Relaxed crystal structures

HfTaW4 (F-43m), relaxed in r2SCAN:
{"group": "F-43m", "cell": {"a": 7.517}, "sites": [["Hf", "4a", 0, 0, 0], ["Ta", "4c", 0.25, 0.25, 0.25], ["W", "16e", 0.6249, 0.6249, 0.6249]]}

HfTaNi4 (P4/mmm), relaxed in r2SCAN:
{"group": "P4/mmm", "cell": {"a": 3.173, "c": 7.966}, "sites": [["Hf", "1a", 0, 0, 0], ["Ta", "1d", 0.5, 0.5, 0.5], ["Ni", "2h", 0.5, 0.5, 0.1741], ["Ni", "2g", 0, 0, 0.3397]]}

HfWB4 (Immm), relaxed in r2SCAN:
{"group": "Immm", "cell": {"a": 3.097, "b": 5.333, "c": 6.702}, "sites": [["Hf", "2a", 0, 0, 0], ["W", "2c", 0.5, 0.5, 0], ["B", "8l", 0, 0.3344, 0.2503]]}

HfTaMn4 (F-43m), relaxed in r2SCAN:
{"group": "F-43m", "cell": {"a": 7.014}, "sites": [["Hf", "4a", 0, 0, 0], ["Ta", "4c", 0.25, 0.25, 0.25], ["Mn", "16e", 0.6247, 0.6247, 0.6247]]}

HfTa4Si (P3m1), relaxed in r2SCAN:
{"group": "P3m1", "cell": {"a": 4.639, "c": 5.67}, "sites": [["Si", "1a", 0, 0, 0], ["Hf", "1b", "1/3", "2/3", 0.1801], ["Ta", "1c", "2/3", "1/3", 0.3406], ["Ta", "1a", 0, 0, 0.5103], ["Ta", "1b", "1/3", "2/3", 0.6865], ["Ta", "1c", "2/3", "1/3", 0.8396]]}

HfTaCo4 (P4/mmm), relaxed in r2SCAN:
{"group": "P4/mmm", "cell": {"a": 3.096, "c": 8.66}, "sites": [["Hf", "1a", 0, 0, 0], ["Ta", "1d", 0.5, 0.5, 0.5], ["Co", "2h", 0.5, 0.5, 0.1801], ["Co", "2g", 0, 0, 0.3316]]}

HfTaCo4 (P4/mmm), no spin, relaxed in r2SCAN:
{"group": "P4/mmm", "cell": {"a": 3.05, "c": 8.509}, "sites": [["Hf", "1a", 0, 0, 0], ["Ta", "1d", 0.5, 0.5, 0.5], ["Co", "2h", 0.5, 0.5, 0.1748], ["Co", "2g", 0, 0, 0.3445]]}
